Relaxed surfaces of TaTi2C3 (Immm)

Miller indices refer to the conventional cell with roughly a = 3.1 Å, b = 9.3 Å, c = 4.4 Å. A slab's termination, or an adsorbate's site, needn't be the most stable one. Unless it was free, the lattice is the bulk crystal's, which may come from another functional.

A (001) slab (12 C, 4 Ta and 8 Ti atoms), relaxed in RPBE:
24
Lattice="3.1201 0 0 0 9.3492 0 0 0 21.5111" pbc="T T F"
C 0 0 7.424
C 0 3.108 7.404
C 0 6.242 7.404
Ti 1.56 1.552 7.545
Ti 1.56 7.797 7.545
Ta 1.56 4.675 7.568
C 1.56 1.574 9.641
C 1.56 4.675 9.627
C 1.56 7.775 9.641
Ta 0 0 9.679
Ti 0 3.09 9.683
Ti 0 6.26 9.683
Ti 1.56 1.585 11.828
Ta 1.56 4.675 11.832
Ti 1.56 7.764 11.828
C 0 0 11.884
C 0 3.1 11.87
C 0 6.249 11.87
Ta 0 0 13.943
Ti 0 3.123 13.966
Ti 0 6.227 13.966
C 1.56 1.567 14.107
C 1.56 4.675 14.087
C 1.56 7.782 14.107

A (001) slab with H added as an adsorbate (24 C, 1 H, 8 Ta and 16 Ti atoms), relaxed in RPBE with the first 24 atoms held:
49
Lattice="6.2403 0 0 0 9.3492 0 0 0 21.5111" pbc="T T F"
C 0 0 6.174
C 3.12 0 6.174
C 0 3.108 6.154
C 3.12 3.108 6.154
C 0 6.242 6.154
C 3.12 6.242 6.154
Ti 1.56 1.552 6.295
Ti 4.68 1.552 6.295
Ta 1.56 4.675 6.318
Ta 4.68 4.675 6.318
Ti 1.56 7.797 6.295
Ti 4.68 7.797 6.295
Ta 0 0 8.429
Ta 3.12 0 8.429
C 1.56 1.574 8.391
C 4.68 1.574 8.391
Ti 0 3.09 8.433
Ti 3.12 3.09 8.433
C 1.56 4.675 8.377
C 4.68 4.675 8.377
Ti 0 6.26 8.433
Ti 3.12 6.26 8.433
C 1.56 7.775 8.391
C 4.68 7.775 8.391
C 0.002 0 10.634
C 3.118 0 10.634
Ti 1.56 1.582 10.574
Ti 4.68 1.577 10.564
C 0.002 3.1 10.627
C 3.118 3.1 10.627
Ta 1.56 4.675 10.582
Ta 4.68 4.675 10.576
C 0.002 6.249 10.629
C 3.118 6.249 10.628
Ti 1.56 7.767 10.577
Ti 4.68 7.771 10.563
Ti 3.155 3.083 12.695
Ti 6.205 3.083 12.695
Ti 3.157 6.263 12.697
Ti 6.203 6.263 12.697
Ta 0.004 9.348 12.687
Ta 3.115 9.348 12.686
C 4.68 4.673 12.83
C 1.56 7.79 12.849
C 1.56 1.559 12.853
C 4.68 1.566 12.858
C 1.56 4.674 12.885
C 4.68 7.784 12.864
H 1.559 4.66 14.005
